Relaxed surfaces of SbTiVO6 (Pca21)

Miller indices refer to the conventional cell with roughly a = 5.6 Å, b = 4.6 Å, c = 14.9 Å. A slab's termination, or an adsorbate's site, needn't be the most stable one. Unless it was free, the lattice is the bulk crystal's, which may come from another functional.

A (100) slab with OH added as an adsorbate (HO97Sb16Ti16V16, net moment 3 μB), relaxed in r2SCAN+U with the first 48 atoms held:
146
Lattice="9.1324 0 0 0 15.2288 0 0 0 24.6468" pbc="T T F"
O 1.969 10.876 6.077
O 6.534 10.878 6.076
O 2.273 0.292 6.18
O 6.84 0.292 6.18
O 4.536 2.378 6.221
O 9.101 2.379 6.221
O 2.469 5.067 6.184
O 7.035 5.069 6.185
O 0.169 7.048 6.181
O 4.732 7.052 6.183
Sb 3.58 8.686 6.174
Sb 8.147 8.681 6.172
O 4.343 12.685 6.201
O 8.91 12.685 6.2
V 3.503 3.755 6.799
V 8.069 3.756 6.799
Ti 3.339 13.988 6.798
Ti 7.906 13.987 6.799
V 1.052 11.511 7.238
V 5.618 11.513 7.239
Ti 1.317 6.159 7.267
Ti 5.882 6.16 7.269
Sb 1.145 1.266 7.406
Sb 5.711 1.265 7.406
O 0.027 9.7 7.549
O 2.297 7.949 7.551
O 6.864 7.948 7.552
O 4.593 9.703 7.551
O 0.191 4.659 7.743
O 4.756 4.66 7.743
O 2.219 2.9 7.792
O 6.787 2.899 7.792
O 2.053 13.138 7.758
O 6.62 13.139 7.759
O 0.034 14.936 7.8
O 4.598 14.937 7.799
O 2.076 10.601 8.839
O 6.642 10.602 8.84
O 2.295 5.516 8.914
O 6.861 5.516 8.913
O 0.187 7.172 8.899
O 4.754 7.172 8.898
O 9.128 12.377 8.949
O 2.179 0.413 8.984
O 6.745 0.411 8.985
O 0.084 2.125 8.973
O 4.652 2.125 8.974
O 4.562 12.378 8.951
Sb 1.154 8.889 9.044
Sb 5.721 8.89 9.041
V 1.174 3.836 9.295
V 5.741 3.837 9.298
Ti 1.077 13.809 9.339
Ti 5.65 13.81 9.346
Ti 3.499 6.234 10.079
Ti 8.067 6.226 10.085
V 3.362 11.468 10.149
V 7.923 11.465 10.155
Sb 3.431 1.259 10.268
Sb 8.004 1.262 10.263
O 2.39 8.032 10.349
O 6.94 8.018 10.357
O 4.49 9.703 10.369
O 9.04 9.694 10.362
O 2.434 2.945 10.486
O 7.011 2.948 10.487
O 4.466 4.707 10.462
O 9.047 4.704 10.487
O 2.333 13.194 10.506
O 6.902 13.189 10.504
O 4.454 14.839 10.497
O 9.025 14.84 10.49
O 6.895 5.57 11.645
O 2.337 5.575 11.674
O 4.435 7.227 11.678
O 9.01 7.218 11.668
O 6.971 10.545 11.658
O 2.419 10.562 11.65
O 4.464 12.308 11.674
O 9.033 12.32 11.658
O 2.396 0.443 11.801
O 6.965 0.412 11.767
O 4.504 2.096 11.774
O 9.074 2.113 11.778
Sb 3.407 8.888 11.881
Sb 7.956 8.868 11.874
V 3.349 3.836 12.001
V 7.942 3.844 12
Ti 3.49 13.843 12.064
Ti 8.081 13.859 12.079
Ti 1.097 6.221 12.815
Ti 5.612 6.177 12.778
V 5.711 11.442 12.887
V 1.168 11.487 12.859
Sb 1.174 1.306 13.115
Sb 5.753 1.256 13.074
O 4.6 4.715 13.125
O 0.051 9.743 13.141
O 0.003 4.792 13.226
O 2.154 8.026 13.156
O 6.738 7.97 13.211
O 4.632 9.689 13.199
O 6.855 13.125 13.226
O 2.279 13.151 13.227
O 0.167 14.848 13.23
O 4.75 14.801 13.245
O 2.1 3.025 13.333
O 6.676 2.97 13.266
O 6.616 5.43 14.364
O 0.047 7.299 14.358
O 2.182 10.538 14.353
O 6.778 10.472 14.361
O 0.158 12.289 14.388
O 4.766 12.286 14.419
O 2.048 5.491 14.528
O 4.595 7.226 14.545
O 2.315 0.37 14.585
O 6.88 0.352 14.554
O 4.66 2.108 14.573
O 0.078 2.179 14.611
Sb 1.085 8.95 14.689
Sb 5.681 8.848 14.785
V 5.596 3.873 14.895
Ti 5.862 13.743 14.855
Ti 1.346 13.776 14.917
V 1.01 4.037 14.991
Ti 7.873 6.379 15.252
V 8.045 11.395 15.329
V 3.502 11.322 15.438
O 4.399 4.697 15.725
Ti 3.276 6.476 15.674
Sb 8.15 1.077 15.948
O 8.93 4.971 15.914
O 6.908 7.79 15.941
O 2.181 7.968 15.905
O 9.062 9.991 15.915
Sb 3.619 1.052 15.95
O 6.585 3.312 16.041
O 4.589 9.863 16.003
O 7.013 12.687 15.965
O 2.428 12.831 15.965
O 0.165 14.724 15.983
O 4.771 14.707 15.986
O 1.869 3.382 16.162
O 3.553 6.385 17.46
H 4.025 5.601 17.763

A (100) slab with OH added as an adsorbate (HO97Sb16Ti16V16, net moment 1 μB), relaxed in r2SCAN+U with the first 48 atoms held:
146
Lattice="9.1324 0 0 0 15.2288 0 0 0 24.6468" pbc="T T F"
O 1.969 10.876 6.077
O 6.534 10.878 6.076
O 2.273 0.292 6.18
O 6.84 0.292 6.18
O 4.536 2.378 6.221
O 9.101 2.379 6.221
O 2.469 5.067 6.184
O 7.035 5.069 6.185
O 0.169 7.048 6.181
O 4.732 7.052 6.183
Sb 3.58 8.686 6.174
Sb 8.147 8.681 6.172
O 4.343 12.685 6.201
O 8.91 12.685 6.2
V 3.503 3.755 6.799
V 8.069 3.756 6.799
Ti 3.339 13.988 6.798
Ti 7.906 13.987 6.799
V 1.052 11.511 7.238
V 5.618 11.513 7.239
Ti 1.317 6.159 7.267
Ti 5.882 6.16 7.269
Sb 1.145 1.266 7.406
Sb 5.711 1.265 7.406
O 0.027 9.7 7.549
O 2.297 7.949 7.551
O 6.864 7.948 7.552
O 4.593 9.703 7.551
O 0.191 4.659 7.743
O 4.756 4.66 7.743
O 2.219 2.9 7.792
O 6.787 2.899 7.792
O 2.053 13.138 7.758
O 6.62 13.139 7.759
O 0.034 14.936 7.8
O 4.598 14.937 7.799
O 2.076 10.601 8.839
O 6.642 10.602 8.84
O 2.295 5.516 8.914
O 6.861 5.516 8.913
O 0.187 7.172 8.899
O 4.754 7.172 8.898
O 9.128 12.377 8.949
O 2.179 0.413 8.984
O 6.745 0.411 8.985
O 0.084 2.125 8.973
O 4.652 2.125 8.974
O 4.562 12.378 8.951
Sb 1.154 8.885 9.044
Sb 5.722 8.884 9.04
V 1.173 3.841 9.295
V 5.742 3.841 9.298
Ti 1.074 13.811 9.336
Ti 5.646 13.812 9.337
Ti 3.491 6.229 10.096
Ti 8.066 6.226 10.098
V 3.359 11.464 10.139
V 7.92 11.457 10.144
Sb 3.427 1.266 10.265
Sb 8.001 1.267 10.262
O 2.397 8.039 10.345
O 6.947 8.025 10.353
O 4.497 9.709 10.368
O 9.047 9.7 10.364
O 2.431 2.948 10.487
O 7.012 2.95 10.488
O 4.467 4.704 10.465
O 9.045 4.701 10.482
O 2.333 13.193 10.504
O 6.898 13.188 10.503
O 4.453 14.842 10.492
O 9.022 14.842 10.492
O 2.428 10.569 11.642
O 9.03 12.322 11.648
O 2.339 5.585 11.675
O 6.895 5.576 11.655
O 4.44 7.224 11.685
O 9.017 7.22 11.669
O 6.981 10.546 11.657
O 4.469 12.309 11.668
O 2.397 0.437 11.8
O 6.969 0.41 11.777
O 4.501 2.097 11.767
O 9.074 2.103 11.777
Sb 3.419 8.887 11.875
Sb 7.968 8.86 11.879
V 3.354 3.845 12.001
V 7.952 3.851 12.004
Ti 3.5 13.847 12.045
Ti 8.059 13.851 12.06
Ti 5.626 6.181 12.81
V 1.175 11.5 12.824
Ti 1.119 6.222 12.871
V 5.722 11.434 12.863
Sb 1.165 1.291 13.111
Sb 5.745 1.269 13.07
O 4.607 4.709 13.136
O 2.153 8.071 13.146
O 0.047 9.785 13.143
O 0.017 4.794 13.225
O 6.718 7.996 13.192
O 4.633 9.705 13.195
O 6.855 13.116 13.226
O 2.294 13.159 13.227
O 0.189 14.806 13.243
O 4.761 14.796 13.235
O 2.087 3.01 13.324
O 6.681 2.965 13.251
O 0.029 7.359 14.339
O 2.202 10.569 14.326
O 6.626 5.439 14.381
O 6.751 10.495 14.368
O 0.177 12.307 14.38
O 4.74 12.282 14.402
O 2.065 5.596 14.524
O 6.868 0.339 14.572
O 2.311 0.36 14.593
O 0.04 2.112 14.601
O 4.641 2.112 14.555
O 4.58 7.252 14.555
Sb 1.085 8.966 14.68
Sb 5.678 8.848 14.783
V 1.066 3.941 14.942
V 5.619 3.905 14.896
Ti 1.311 13.792 14.875
Ti 5.865 13.79 14.86
Ti 7.912 6.383 15.317
V 8.035 11.41 15.31
V 3.489 11.38 15.357
Ti 3.211 6.492 15.679
O 4.446 4.713 15.752
Sb 3.6 1.105 15.949
O 2.214 8.071 15.917
O 4.521 10.008 15.944
O 9.063 10.05 15.902
Sb 8.137 1.094 15.96
O 6.599 3.223 16
O 8.899 5.107 15.974
O 6.874 7.886 15.974
O 2.461 12.699 15.962
O 7.011 12.717 15.952
O 0.174 14.689 15.955
O 4.727 14.695 15.954
O 1.958 3.285 16.111
O 3.29 6.252 17.472
H 3.708 5.438 17.772

A (100) slab with O added as an adsorbate (O97Sb16Ti16V16), relaxed in r2SCAN+U with the first 48 atoms held:
145
Lattice="9.1324 0 0 0 15.2288 0 0 0 24.6468" pbc="T T F"
O 1.969 10.876 6.077
O 6.534 10.878 6.076
O 2.273 0.292 6.18
O 6.84 0.292 6.18
O 4.536 2.378 6.221
O 9.101 2.379 6.221
O 2.469 5.067 6.184
O 7.035 5.069 6.185
O 0.169 7.048 6.181
O 4.732 7.052 6.183
Sb 3.58 8.686 6.174
Sb 8.147 8.681 6.172
O 4.343 12.685 6.201
O 8.91 12.685 6.2
V 3.503 3.755 6.799
V 8.069 3.756 6.799
Ti 3.339 13.988 6.798
Ti 7.906 13.987 6.799
V 1.052 11.511 7.238
V 5.618 11.513 7.239
Ti 1.317 6.159 7.267
Ti 5.882 6.16 7.269
Sb 1.145 1.266 7.406
Sb 5.711 1.265 7.406
O 0.027 9.7 7.549
O 2.297 7.949 7.551
O 6.864 7.948 7.552
O 4.593 9.703 7.551
O 0.191 4.659 7.743
O 4.756 4.66 7.743
O 2.219 2.9 7.792
O 6.787 2.899 7.792
O 2.053 13.138 7.758
O 6.62 13.139 7.759
O 0.034 14.936 7.8
O 4.598 14.937 7.799
O 2.076 10.601 8.839
O 6.642 10.602 8.84
O 2.295 5.516 8.914
O 6.861 5.516 8.913
O 0.187 7.172 8.899
O 4.754 7.172 8.898
O 9.128 12.377 8.949
O 2.179 0.413 8.984
O 6.745 0.411 8.985
O 0.084 2.125 8.973
O 4.652 2.125 8.974
O 4.562 12.378 8.951
Sb 1.165 8.876 9.04
Sb 5.723 8.878 9.046
V 1.169 3.845 9.294
V 5.745 3.847 9.293
Ti 1.072 13.813 9.342
Ti 5.605 13.822 9.311
Ti 3.479 6.236 10.106
Ti 8.064 6.229 10.12
V 7.93 11.436 10.138
V 3.353 11.456 10.161
Sb 3.421 1.266 10.263
Sb 7.991 1.273 10.252
O 6.969 8.042 10.348
O 2.414 8.053 10.352
O 4.507 9.717 10.387
O 9.073 9.714 10.36
O 2.433 2.952 10.475
O 7.012 2.959 10.475
O 4.48 4.712 10.463
O 9.048 4.703 10.485
O 2.318 13.185 10.526
O 6.873 13.157 10.49
O 4.436 14.831 10.487
O 9.003 14.836 10.482
O 9.063 2.13 11.741
O 2.369 5.595 11.672
O 6.897 5.591 11.661
O 4.463 7.228 11.688
O 9.053 7.218 11.659
O 7.007 10.538 11.663
O 2.44 10.576 11.68
O 4.463 12.301 11.703
O 9.03 12.318 11.685
O 2.365 0.45 11.795
O 6.946 0.403 11.758
O 4.492 2.087 11.754
Sb 3.437 8.886 11.905
Sb 8.029 8.856 11.868
V 3.385 3.863 11.97
V 7.949 3.869 12.001
Ti 7.933 13.793 11.962
Ti 3.478 13.829 12.072
Ti 5.618 6.179 12.838
Ti 1.183 6.212 12.946
V 5.74 11.397 12.884
V 1.199 11.514 12.879
Sb 5.725 1.256 13.065
Sb 1.163 1.397 13.068
O 6.672 2.94 13.193
O 4.635 4.676 13.162
O 0.006 4.806 13.249
O 6.782 7.98 13.154
O 2.184 8.077 13.176
O 4.656 9.698 13.24
O 0.086 9.791 13.159
O 6.829 13.123 13.239
O 4.744 14.779 13.226
O 0.109 14.896 13.2
O 2.096 3.082 13.265
O 2.312 13.172 13.313
O 0.054 7.349 14.328
O 6.65 5.392 14.39
O 6.793 10.472 14.364
O 2.22 10.591 14.415
O 0.174 12.335 14.429
O 2.241 0.453 14.543
O 4.592 2.115 14.511
O 9.128 2.186 14.539
O 2.063 5.581 14.525
O 4.679 7.221 14.5
O 4.731 12.217 14.458
O 6.814 0.376 14.611
Ti 0.97 14.05 14.62
Sb 1.085 8.969 14.722
V 5.62 3.874 14.848
Sb 5.825 8.749 14.76
V 1.112 3.959 14.923
Ti 5.803 13.822 14.908
Ti 7.992 6.295 15.296
V 3.686 11.11 15.385
V 8.014 11.43 15.355
O 4.479 4.56 15.761
Ti 3.292 6.572 15.805
Sb 3.506 1.194 15.937
O 6.669 3.052 15.892
O 9.025 10.072 15.913
O 4.604 14.684 15.905
Sb 8.011 1.334 15.966
O 2.034 3.138 15.994
O 8.976 5.035 16.004
O 7.013 7.801 15.957
O 2.18 8.165 16.004
O 4.695 9.799 15.993
O 6.965 12.731 15.968
O 0.133 14.753 15.963
O 3.132 11.952 16.596
O 3.656 6.419 17.371

A (100) slab with O added as an adsorbate (O97Sb16Ti16V16, net moment 2 μB), relaxed in r2SCAN+U with the first 48 atoms held:
145
Lattice="9.1324 0 0 0 15.2288 0 0 0 24.6468" pbc="T T F"
O 1.969 10.876 6.077
O 6.534 10.878 6.076
O 2.273 0.292 6.18
O 6.84 0.292 6.18
O 4.536 2.378 6.221
O 9.101 2.379 6.221
O 2.469 5.067 6.184
O 7.035 5.069 6.185
O 0.169 7.048 6.181
O 4.732 7.052 6.183
Sb 3.58 8.686 6.174
Sb 8.147 8.681 6.172
O 4.343 12.685 6.201
O 8.91 12.685 6.2
V 3.503 3.755 6.799
V 8.069 3.756 6.799
Ti 3.339 13.988 6.798
Ti 7.906 13.987 6.799
V 1.052 11.511 7.238
V 5.618 11.513 7.239
Ti 1.317 6.159 7.267
Ti 5.882 6.16 7.269
Sb 1.145 1.266 7.406
Sb 5.711 1.265 7.406
O 0.027 9.7 7.549
O 2.297 7.949 7.551
O 6.864 7.948 7.552
O 4.593 9.703 7.551
O 0.191 4.659 7.743
O 4.756 4.66 7.743
O 2.219 2.9 7.792
O 6.787 2.899 7.792
O 2.053 13.138 7.758
O 6.62 13.139 7.759
O 0.034 14.936 7.8
O 4.598 14.937 7.799
O 2.076 10.601 8.839
O 6.642 10.602 8.84
O 2.295 5.516 8.914
O 6.861 5.516 8.913
O 0.187 7.172 8.899
O 4.754 7.172 8.898
O 9.128 12.377 8.949
O 2.179 0.413 8.984
O 6.745 0.411 8.985
O 0.084 2.125 8.973
O 4.652 2.125 8.974
O 4.562 12.378 8.951
Sb 1.154 8.884 9.043
Sb 5.721 8.887 9.042
V 1.173 3.841 9.296
V 5.741 3.84 9.297
Ti 1.076 13.811 9.335
Ti 5.647 13.812 9.341
Ti 3.499 6.231 10.085
Ti 8.06 6.226 10.104
V 3.358 11.464 10.141
V 7.922 11.46 10.146
Sb 3.427 1.266 10.264
Sb 8.003 1.265 10.261
O 2.392 8.034 10.347
O 6.95 8.03 10.354
O 4.489 9.706 10.368
O 9.051 9.702 10.367
O 7.011 2.948 10.481
O 2.434 2.95 10.485
O 4.468 4.706 10.464
O 9.045 4.705 10.483
O 2.333 13.194 10.503
O 6.9 13.19 10.506
O 4.453 14.843 10.492
O 9.025 14.841 10.492
O 2.42 10.564 11.645
O 2.344 5.58 11.682
O 6.895 5.587 11.666
O 4.44 7.229 11.673
O 9.021 7.217 11.676
O 6.988 10.552 11.659
O 4.465 12.314 11.665
O 9.034 12.322 11.654
O 2.398 0.442 11.8
O 6.973 0.41 11.774
O 4.508 2.097 11.762
O 9.072 2.108 11.774
Sb 3.405 8.882 11.88
Sb 7.976 8.865 11.879
V 3.364 3.838 12.004
V 7.943 3.848 11.999
Ti 3.491 13.853 12.048
Ti 8.073 13.855 12.063
Ti 5.612 6.204 12.817
V 1.172 11.486 12.84
Ti 1.118 6.209 12.854
V 5.721 11.452 12.853
Sb 1.174 1.319 13.115
Sb 5.751 1.267 13.065
O 4.616 4.723 13.142
O 6.677 2.97 13.244
O 0.012 4.763 13.219
O 2.148 8.041 13.159
O 6.738 8.013 13.194
O 4.628 9.724 13.176
O 0.055 9.758 13.163
O 6.859 13.128 13.229
O 2.287 13.155 13.222
O 0.193 14.827 13.242
O 4.761 14.799 13.235
O 2.112 3.018 13.308
O 2.195 10.559 14.338
O 6.625 5.466 14.41
O 0.012 7.306 14.366
O 6.748 10.509 14.36
O 0.173 12.313 14.383
O 4.738 12.295 14.399
O 4.645 2.107 14.548
O 2.015 5.5 14.53
O 4.606 7.285 14.492
O 2.314 0.366 14.586
O 6.873 0.356 14.572
O 0.059 2.158 14.594
Sb 1.09 8.939 14.714
Sb 5.663 8.877 14.76
V 5.6 3.884 14.898
Ti 1.3 13.806 14.871
Ti 5.87 13.794 14.86
V 1.009 4.112 14.984
Ti 7.855 6.429 15.325
V 8.032 11.415 15.316
V 3.482 11.393 15.354
O 4.409 4.635 15.753
Sb 3.606 1.102 15.944
O 8.92 5.023 15.944
Ti 3.398 6.544 15.852
O 6.9 7.904 15.945
O 4.523 10.022 15.932
O 9.041 10.054 15.903
O 0.172 14.712 15.945
Sb 8.142 1.133 15.952
O 6.611 3.222 15.993
O 2.136 8.054 15.989
O 2.457 12.714 15.955
O 7.006 12.728 15.953
O 4.731 14.707 15.959
O 1.874 3.358 16.103
O 4.002 6.716 17.34

A (100) slab with O2H added as an adsorbate (HO98Sb16Ti16V16, net moment 1 μB), relaxed in r2SCAN+U with the first 48 atoms held:
147
Lattice="9.1324 0 0 0 15.2288 0 0 0 24.6468" pbc="T T F"
O 1.969 10.876 6.077
O 6.534 10.878 6.076
O 2.273 0.292 6.18
O 6.84 0.292 6.18
O 4.536 2.378 6.221
O 9.101 2.379 6.221
O 2.469 5.067 6.184
O 7.035 5.069 6.185
O 0.169 7.048 6.181
O 4.732 7.052 6.183
Sb 3.58 8.686 6.174
Sb 8.147 8.681 6.172
O 4.343 12.685 6.201
O 8.91 12.685 6.2
V 3.503 3.755 6.799
V 8.069 3.756 6.799
Ti 3.339 13.988 6.798
Ti 7.906 13.987 6.799
V 1.052 11.511 7.238
V 5.618 11.513 7.239
Ti 1.317 6.159 7.267
Ti 5.882 6.16 7.269
Sb 1.145 1.266 7.406
Sb 5.711 1.265 7.406
O 0.027 9.7 7.549
O 2.297 7.949 7.551
O 6.864 7.948 7.552
O 4.593 9.703 7.551
O 0.191 4.659 7.743
O 4.756 4.66 7.743
O 2.219 2.9 7.792
O 6.787 2.899 7.792
O 2.053 13.138 7.758
O 6.62 13.139 7.759
O 0.034 14.936 7.8
O 4.598 14.937 7.799
O 2.076 10.601 8.839
O 6.642 10.602 8.84
O 2.295 5.516 8.914
O 6.861 5.516 8.913
O 0.187 7.172 8.899
O 4.754 7.172 8.898
O 9.128 12.377 8.949
O 2.179 0.413 8.984
O 6.745 0.411 8.985
O 0.084 2.125 8.973
O 4.652 2.125 8.974
O 4.562 12.378 8.951
Sb 1.151 8.885 9.043
Sb 5.721 8.887 9.042
V 1.177 3.84 9.296
V 5.744 3.838 9.297
Ti 1.075 13.811 9.335
Ti 5.645 13.813 9.34
Ti 3.503 6.227 10.086
Ti 8.055 6.229 10.102
V 3.358 11.463 10.141
V 7.92 11.461 10.146
Sb 3.427 1.266 10.265
Sb 8.004 1.264 10.263
O 2.391 8.029 10.341
O 6.951 8.032 10.354
O 4.489 9.705 10.368
O 9.049 9.702 10.371
O 2.438 2.953 10.49
O 7.017 2.951 10.482
O 4.472 4.703 10.464
O 9.05 4.709 10.48
O 2.332 13.193 10.501
O 6.899 13.191 10.507
O 4.453 14.843 10.492
O 9.024 14.84 10.494
O 2.414 10.561 11.639
O 2.35 5.58 11.681
O 6.903 5.585 11.659
O 4.44 7.227 11.673
O 9.015 7.22 11.677
O 6.984 10.556 11.66
O 4.462 12.309 11.667
O 9.031 12.323 11.651
O 2.398 0.44 11.802
O 6.972 0.408 11.777
O 4.509 2.093 11.766
O 9.076 2.106 11.778
Sb 3.399 8.878 11.872
Sb 7.97 8.87 11.886
V 3.373 3.839 12.012
V 7.962 3.855 11.99
Ti 3.485 13.848 12.05
Ti 8.069 13.852 12.063
Ti 1.115 6.223 12.835
Ti 5.623 6.205 12.821
V 1.168 11.483 12.838
V 5.715 11.447 12.857
Sb 5.74 1.249 13.07
Sb 1.179 1.317 13.119
O 4.642 4.713 13.145
O 2.132 8.044 13.141
O 6.685 2.958 13.236
O 0.045 4.758 13.21
O 6.713 8.026 13.187
O 4.605 9.725 13.18
O 0.045 9.76 13.177
O 2.285 13.149 13.219
O 6.86 13.121 13.233
O 0.192 14.829 13.246
O 4.76 14.782 13.24
O 2.123 3.014 13.317
O 2.189 10.568 14.329
O 6.682 5.528 14.395
O 0.003 7.31 14.37
O 6.722 10.493 14.371
O 0.164 12.308 14.378
O 4.74 12.288 14.409
O 2.051 5.519 14.521
O 4.572 7.255 14.49
O 2.313 0.357 14.586
O 6.877 0.354 14.579
O 4.647 2.08 14.57
O 0.074 2.171 14.613
Sb 1.103 8.933 14.722
V 5.719 3.813 14.833
Sb 5.62 8.861 14.754
Ti 1.279 13.809 14.87
Ti 5.881 13.784 14.869
V 1.007 4.095 14.988
V 3.468 11.4 15.348
V 8.025 11.395 15.303
Ti 7.855 6.452 15.354
O 4.455 4.806 15.779
Ti 3.424 6.251 15.774
Sb 3.608 1.08 15.95
O 6.741 3.157 15.934
O 8.951 5.006 15.932
O 9.04 10.054 15.911
O 0.169 14.708 15.942
Sb 8.122 1.153 15.967
O 6.859 7.914 15.957
O 2.164 8.046 15.961
O 4.483 9.995 15.95
O 2.448 12.702 15.962
O 7.01 12.713 15.956
O 4.736 14.688 15.97
O 1.905 3.389 16.109
H 3.47 8.134 17.321
O 4.084 7.37 17.439
O 3.155 6.279 17.63

A (100) slab with O2H added as an adsorbate (HO98Sb16Ti16V16, net moment 1 μB), relaxed in r2SCAN+U with the first 48 atoms held:
147
Lattice="9.1324 0 0 0 15.2288 0 0 0 24.6468" pbc="T T F"
O 1.969 10.876 6.077
O 6.534 10.878 6.076
O 2.273 0.292 6.18
O 6.84 0.292 6.18
O 4.536 2.378 6.221
O 9.101 2.379 6.221
O 2.469 5.067 6.184
O 7.035 5.069 6.185
O 0.169 7.048 6.181
O 4.732 7.052 6.183
Sb 3.58 8.686 6.174
Sb 8.147 8.681 6.172
O 4.343 12.685 6.201
O 8.91 12.685 6.2
V 3.503 3.755 6.799
V 8.069 3.756 6.799
Ti 3.339 13.988 6.798
Ti 7.906 13.987 6.799
V 1.052 11.511 7.238
V 5.618 11.513 7.239
Ti 1.317 6.159 7.267
Ti 5.882 6.16 7.269
Sb 1.145 1.266 7.406
Sb 5.711 1.265 7.406
O 0.027 9.7 7.549
O 2.297 7.949 7.551
O 6.864 7.948 7.552
O 4.593 9.703 7.551
O 0.191 4.659 7.743
O 4.756 4.66 7.743
O 2.219 2.9 7.792
O 6.787 2.899 7.792
O 2.053 13.138 7.758
O 6.62 13.139 7.759
O 0.034 14.936 7.8
O 4.598 14.937 7.799
O 2.076 10.601 8.839
O 6.642 10.602 8.84
O 2.295 5.516 8.914
O 6.861 5.516 8.913
O 0.187 7.172 8.899
O 4.754 7.172 8.898
O 9.128 12.377 8.949
O 2.179 0.413 8.984
O 6.745 0.411 8.985
O 0.084 2.125 8.973
O 4.652 2.125 8.974
O 4.562 12.378 8.951
Sb 1.155 8.885 9.044
Sb 5.722 8.883 9.039
V 1.173 3.841 9.295
V 5.743 3.842 9.299
Ti 1.074 13.81 9.336
Ti 5.646 13.812 9.338
Ti 3.489 6.229 10.098
Ti 8.07 6.226 10.1
V 3.359 11.464 10.138
V 7.919 11.456 10.144
Sb 3.426 1.267 10.264
Sb 8.002 1.266 10.261
O 2.396 8.039 10.348
O 6.946 8.023 10.352
O 4.496 9.708 10.368
O 9.047 9.699 10.362
O 2.431 2.949 10.487
O 7.014 2.95 10.486
O 4.468 4.706 10.468
O 9.046 4.7 10.484
O 2.332 13.192 10.504
O 6.898 13.187 10.503
O 4.452 14.843 10.491
O 9.022 14.841 10.492
O 2.428 10.57 11.643
O 9.03 12.324 11.648
O 2.341 5.585 11.679
O 6.896 5.573 11.659
O 4.438 7.223 11.691
O 9.018 7.217 11.674
O 6.981 10.544 11.655
O 4.468 12.31 11.667
O 2.398 0.439 11.801
O 6.97 0.409 11.774
O 4.502 2.098 11.762
O 9.077 2.103 11.774
Sb 3.417 8.887 11.877
Sb 7.969 8.856 11.874
V 3.357 3.846 12.001
V 7.955 3.848 12.007
Ti 3.496 13.847 12.044
Ti 8.06 13.853 12.06
Ti 5.628 6.175 12.812
V 1.174 11.503 12.823
Ti 1.132 6.216 12.892
V 5.722 11.438 12.857
Sb 1.166 1.294 13.111
Sb 5.745 1.269 13.065
O 4.611 4.702 13.148
O 0.043 9.788 13.139
O 6.684 2.962 13.238
O 0.02 4.787 13.234
O 6.719 7.997 13.19
O 2.152 8.076 13.157
O 4.633 9.709 13.193
O 6.856 13.118 13.226
O 2.293 13.161 13.227
O 0.188 14.809 13.242
O 4.762 14.796 13.233
O 2.092 3.012 13.325
O 0.025 7.36 14.347
O 2.198 10.57 14.327
O 6.614 5.442 14.395
O 6.753 10.503 14.363
O 0.175 12.311 14.38
O 4.738 12.283 14.4
O 4.633 2.108 14.544
O 2.068 5.603 14.528
O 4.571 7.26 14.543
O 6.864 0.342 14.572
O 2.309 0.361 14.589
O 0.039 2.116 14.598
Sb 1.069 8.975 14.676
Sb 5.685 8.855 14.774
V 5.608 3.899 14.9
V 1.079 3.952 14.936
Ti 1.304 13.799 14.879
Ti 5.86 13.793 14.856
Ti 7.911 6.377 15.325
V 8.03 11.421 15.31
V 3.487 11.383 15.356
Ti 3.226 6.565 15.7
O 4.439 4.662 15.788
Sb 3.599 1.106 15.942
O 2.195 8.097 15.939
O 4.523 10.003 15.936
O 9.054 10.056 15.902
Sb 8.124 1.112 15.957
O 6.615 3.184 15.97
O 8.903 5.105 15.979
O 6.869 7.889 15.972
O 2.459 12.698 15.962
O 7.006 12.723 15.953
O 0.17 14.696 15.953
O 4.721 14.695 15.952
O 1.962 3.266 16.114
H 2.993 4.719 17.348
O 2.596 5.608 17.457
O 3.746 6.484 17.497
